Relaxed structures: Fm-3m CaF2(111) on C2/m Y2Si2O7(110)

6 cells of CaF2(111) on 3 of Y2Si2O7(110), with [10-1] along [1-1-2]; the film is strained by +2.4% and +1.3% in the plane and −1.8% along its normal. The learned potential PET-MAD placed the film on the substrate, for up to three pairs of terminations. DFT then relaxed up to 6 Å on each side of the interface, with the rest of the substrate held and the rest of the film rigid, and the same atoms of each slab alone.

The interface (36 Ca, 72 F, 84 O, 24 Si and 24 Y atoms), relaxed in r2SCAN+rVV10:
240
Lattice="-5.4169 5.6056 0 -8.7362 -5.6056 0 0 0 53.76" pbc="T T F"
O -9.128 -2.878 7.414
O -9.827 2.728 7.414
O -5.109 2.728 7.414
O -11.315 0.401 7.675
O -6.598 0.401 7.675
O -1.88 0.401 7.675
Y -12.317 -1.481 8.025
Y -7.6 -1.481 8.025
Y -2.882 -1.481 8.025
Si -9.954 -3.903 8.358
Si -10.653 1.703 8.358
Si -5.935 1.703 8.358
O -11.086 -2.922 9.085
O -6.369 -2.922 9.085
O -7.068 2.684 9.085
O -9.001 -4.424 9.615
O -9.7 1.182 9.615
O -4.983 1.182 9.615
O -13.012 -1.078 10.027
O -8.294 -1.078 10.027
O -3.577 -1.078 10.027
Si -13.89 0.114 10.734
Si -9.172 0.114 10.734
Si -4.455 0.114 10.734
Y -11.562 -2.514 11.228
Y -6.844 -2.514 11.228
Y -7.544 3.091 11.228
O -10.412 -0.574 11.527
O -5.694 -0.574 11.527
O -0.977 -0.574 11.527
O -7.557 -4.586 11.734
O -8.256 1.02 11.734
O -3.538 1.02 11.734
O -10.114 -3.242 12.878
O -5.396 -3.242 12.878
O -7.99 -1.589 12.908
O -3.272 -1.589 12.908
O -6.095 2.363 12.878
O -3.971 4.017 12.908
Y -11.533 0.287 13.306
Y -6.815 0.287 13.306
Y -2.098 0.287 13.306
Si -9.19 -2.243 13.779
Si -4.472 -2.243 13.779
Si -5.171 3.362 13.779
O -10.114 -1.099 14.488
O -5.396 -1.099 14.488
O -6.095 4.506 14.488
O -8.475 -3.125 14.954
O -9.174 2.48 14.954
O -4.457 2.48 14.954
O -12.253 0.454 15.42
O -7.535 0.454 15.42
O -2.818 0.454 15.42
Si -7.76 -4.007 16.129
Si -8.46 1.598 16.129
Si -3.742 1.598 16.129
Y -10.834 -0.932 16.601
Y -6.116 -0.932 16.601
Y -6.815 4.674 16.601
O -8.96 -4.662 17
O -6.836 -3.008 17.029
O -9.659 0.944 17
O -4.942 0.944 17
O -7.535 2.597 17.029
O -2.818 2.597 17.029
O -9.415 -1.68 18.262
O -4.697 -1.68 18.262
O -12.008 -0.026 18.291
O -7.291 -0.026 18.291
O -2.573 -0.026 18.291
O -5.396 3.926 18.262
Y -10.135 -3.756 18.69
Y -10.834 1.849 18.69
Y -6.116 1.849 18.69
Si -13.208 -0.68 19.163
Si -8.49 -0.68 19.163
Si -3.773 -0.68 19.163
O -8.715 -5.142 19.871
O -9.415 0.463 19.871
O -4.697 0.463 19.871
O -12.493 -1.563 20.337
O -7.776 -1.563 20.337
O -3.058 -1.563 20.337
O -6.137 -3.588 20.804
O -6.836 2.017 20.804
O -2.119 2.017 20.804
Si -11.779 -2.445 21.512
Si -7.061 -2.445 21.512
Si -7.76 3.161 21.512
Y -10.135 0.631 21.985
Y -5.417 0.631 21.985
Y -0.699 0.631 21.985
O -8.261 -3.099 22.384
O -10.855 -1.446 22.413
O -6.137 -1.446 22.413
O -8.96 2.506 22.384
O -4.242 2.506 22.384
O -6.836 4.16 22.413
O -8.654 -0.082 23.461
O -13.451 -0.095 23.608
O -3.975 -0.126 23.653
O -6.538 1.527 23.719
O -1.836 1.535 23.707
O -11.277 1.437 23.862
Y -9.374 -2.14 23.989
Y -4.723 -2.211 24.111
Y -5.409 3.438 24.086
Si -7.757 0.798 24.5
Si -12.566 0.809 24.64
Si -3.052 0.876 24.553
O -3.939 2.083 25.213
O -8.046 -3.599 25.3
O -8.639 1.934 25.284
O -7.131 -0.344 25.494
O -12.14 -0.281 25.819
O -2.417 0.015 25.791
O -9.771 -1.42 25.993
O -6.051 3.721 26.231
O -5.192 -1.872 26.284
Si -6.335 -0.826 26.856
Si -10.968 -0.745 26.879
Si -1.555 -0.739 26.988
Y -8.966 -3.087 27.245
Y -4.576 2.328 27.301
Y -9.216 2.359 27.376
O -5.712 0.476 27.58
O -0.688 0.404 27.75
O -10.494 0.533 27.74
O -11.359 -2.099 27.764
O -7.35 -1.683 27.811
O -2.645 -1.439 27.974
F -5.567 3.55 28.846
F -8.164 1.24 29.076
F -4.946 -2.515 29.282
F -3.915 1.455 29.307
F -8.994 -3.23 29.475
Ca -3.591 -0.74 30.021
F -11.835 -0.551 30.007
Ca -13.954 0.003 30.038
Ca -7.258 -1.772 30.112
Ca -10.231 0.92 30.127
Ca -11.184 -2.637 30.194
Ca -6.266 1.943 30.246
F -9.317 -1.034 30.84
F -5.752 -0.198 30.784
F -1.881 0.609 30.818
F -6.817 -3.807 30.881
F -8.071 3.039 30.97
F -4.655 3.342 31.1
F -13.861 0.146 32.406
F -9.997 1.134 32.393
F -11.053 -2.661 32.451
F -7.293 -1.701 32.482
F -3.612 -0.696 32.463
F -6.272 1.903 32.553
Ca -6.805 -3.904 33.202
Ca -9.463 -1.083 33.216
Ca -1.874 0.758 33.199
Ca -8.399 2.687 33.218
Ca -5.698 -0.178 33.259
Ca -4.576 3.58 33.268
F -8.948 -3.283 33.97
F -5.15 -2.361 33.983
F -11.654 -0.463 33.95
F -7.904 0.454 33.998
F -4.021 1.426 33.991
F -6.762 4.209 33.96
F -6.793 -3.886 35.548
F -9.501 -1.083 35.548
F -5.686 -0.149 35.548
F -1.871 0.785 35.548
F -8.395 2.654 35.548
F -4.58 3.588 35.548
Ca -8.966 -3.265 36.299
Ca -5.151 -2.33 36.299
Ca -11.674 -0.462 36.299
Ca -7.859 0.472 36.299
Ca -4.045 1.407 36.299
Ca -6.753 4.209 36.299
F -11.14 -2.643 37.05
F -7.325 -1.709 37.05
F -3.51 -0.774 37.05
F -13.848 0.16 37.05
F -10.033 1.094 37.05
F -6.219 2.028 37.05
F -8.967 -3.263 38.625
F -5.152 -2.329 38.625
F -11.675 -0.46 38.625
F -7.861 0.474 38.625
F -4.046 1.408 38.625
F -6.754 4.211 38.625
Ca -11.14 -2.642 39.376
Ca -7.325 -1.708 39.376
Ca -3.51 -0.773 39.376
Ca -13.849 0.161 39.376
Ca -10.034 1.095 39.376
Ca -6.219 2.029 39.376
F -6.791 -3.889 40.127
F -9.5 -1.086 40.127
F -5.685 -0.152 40.127
F -1.87 0.783 40.127
F -8.393 2.651 40.127
F -4.578 3.585 40.127
F -11.143 -2.632 41.704
F -7.328 -1.698 41.704
F -3.513 -0.764 41.704
F -13.851 0.17 41.704
F -10.037 1.105 41.704
F -6.222 2.039 41.704
Ca -6.788 -3.879 42.46
Ca -9.497 -1.077 42.46
Ca -5.682 -0.142 42.46
Ca -1.867 0.792 42.46
Ca -8.39 2.66 42.46
Ca -4.575 3.595 42.46
F -8.968 -3.256 43.212
F -5.153 -2.322 43.212
F -11.676 -0.454 43.212
F -7.861 0.481 43.212
F -4.046 1.415 43.212
F -6.755 4.218 43.212
F -6.802 -3.869 44.764
F -9.511 -1.066 44.764
F -5.696 -0.132 44.764
F -1.881 0.803 44.764
F -8.404 2.671 44.764
F -4.589 3.605 44.764
Ca -8.972 -3.245 45.523
Ca -5.157 -2.311 45.523
Ca -11.68 -0.442 45.523
Ca -7.865 0.492 45.523
Ca -4.05 1.426 45.523
Ca -6.759 4.229 45.523
F -11.15 -2.622 46.302
F -7.336 -1.688 46.302
F -3.521 -0.754 46.302
F -13.859 0.181 46.302
F -10.044 1.115 46.302
F -6.229 2.049 46.302

The strained slab of Fm-3m CaF2(111) alone (36 Ca and 72 F atoms), relaxed in r2SCAN+rVV10:
108
Lattice="-5.4169 5.6056 0 -8.7362 -5.6056 0 0 0 30.24" pbc="T T F"
F -8.962 -3.278 6.655
F -5.146 -2.345 6.658
F -11.666 -0.477 6.659
F -7.856 0.458 6.657
F -4.04 1.394 6.657
F -6.749 4.197 6.656
Ca -11.14 -2.652 7.433
Ca -7.326 -1.72 7.435
Ca -3.51 -0.783 7.434
Ca -13.85 0.15 7.433
Ca -10.033 1.085 7.432
Ca -6.221 2.018 7.435
F -6.788 -3.9 8.197
F -9.494 -1.1 8.198
F -5.681 -0.163 8.197
F -1.865 0.77 8.197
F -8.39 2.638 8.196
F -4.576 3.573 8.196
F -11.142 -2.641 9.742
F -7.325 -1.707 9.745
F -3.512 -0.772 9.743
F -13.85 0.162 9.743
F -10.035 1.096 9.741
F -6.219 2.03 9.744
Ca -6.794 -3.888 10.499
Ca -9.503 -1.085 10.499
Ca -5.687 -0.151 10.499
Ca -1.872 0.784 10.499
Ca -8.396 2.652 10.499
Ca -4.581 3.587 10.499
F -8.967 -3.266 11.254
F -5.15 -2.332 11.254
F -11.675 -0.462 11.254
F -7.861 0.47 11.254
F -4.045 1.405 11.254
F -6.754 4.208 11.254
F -6.796 -3.878 12.831
F -9.505 -1.075 12.831
F -5.69 -0.141 12.831
F -1.875 0.793 12.831
F -8.398 2.662 12.831
F -4.583 3.596 12.831
Ca -8.969 -3.257 13.582
Ca -5.154 -2.323 13.582
Ca -11.678 -0.454 13.582
Ca -7.863 0.48 13.582
Ca -4.048 1.414 13.582
Ca -6.756 4.217 13.582
F -11.143 -2.635 14.333
F -7.329 -1.701 14.333
F -3.514 -0.767 14.333
F -13.852 0.168 14.333
F -10.037 1.102 14.333
F -6.222 2.036 14.333
F -8.97 -3.255 15.908
F -5.156 -2.321 15.908
F -11.679 -0.453 15.908
F -7.864 0.482 15.908
F -4.049 1.416 15.908
F -6.758 4.219 15.908
Ca -11.144 -2.634 16.659
Ca -7.329 -1.7 16.659
Ca -3.514 -0.766 16.659
Ca -13.852 0.169 16.659
Ca -10.037 1.103 16.659
Ca -6.223 2.037 16.659
F -6.795 -3.881 17.41
F -9.503 -1.078 17.41
F -5.688 -0.144 17.41
F -1.873 0.79 17.41
F -8.397 2.659 17.41
F -4.582 3.593 17.41
F -11.146 -2.625 18.987
F -7.331 -1.69 18.987
F -3.517 -0.756 18.987
F -13.855 0.178 18.987
F -10.04 1.112 18.987
F -6.225 2.047 18.987
Ca -6.792 -3.872 19.743
Ca -9.5 -1.069 19.743
Ca -5.685 -0.135 19.743
Ca -1.87 0.8 19.743
Ca -8.394 2.668 19.743
Ca -4.579 3.602 19.743
F -8.971 -3.249 20.496
F -5.156 -2.314 20.496
F -11.68 -0.446 20.496
F -7.865 0.489 20.496
F -4.05 1.423 20.496
F -6.758 4.225 20.496
F -6.806 -3.861 22.047
F -9.514 -1.058 22.047
F -5.699 -0.124 22.047
F -1.884 0.81 22.047
F -8.408 2.679 22.047
F -4.593 3.613 22.047
Ca -8.975 -3.237 22.806
Ca -5.16 -2.303 22.806
Ca -11.684 -0.434 22.806
Ca -7.869 0.5 22.806
Ca -4.054 1.434 22.806
Ca -6.762 4.237 22.806
F -8.445 -5.417 23.585
F -11.154 -2.614 23.585
F -7.339 -1.68 23.585
F -3.524 -0.746 23.585
F -10.047 1.123 23.585
F -6.233 2.057 23.585
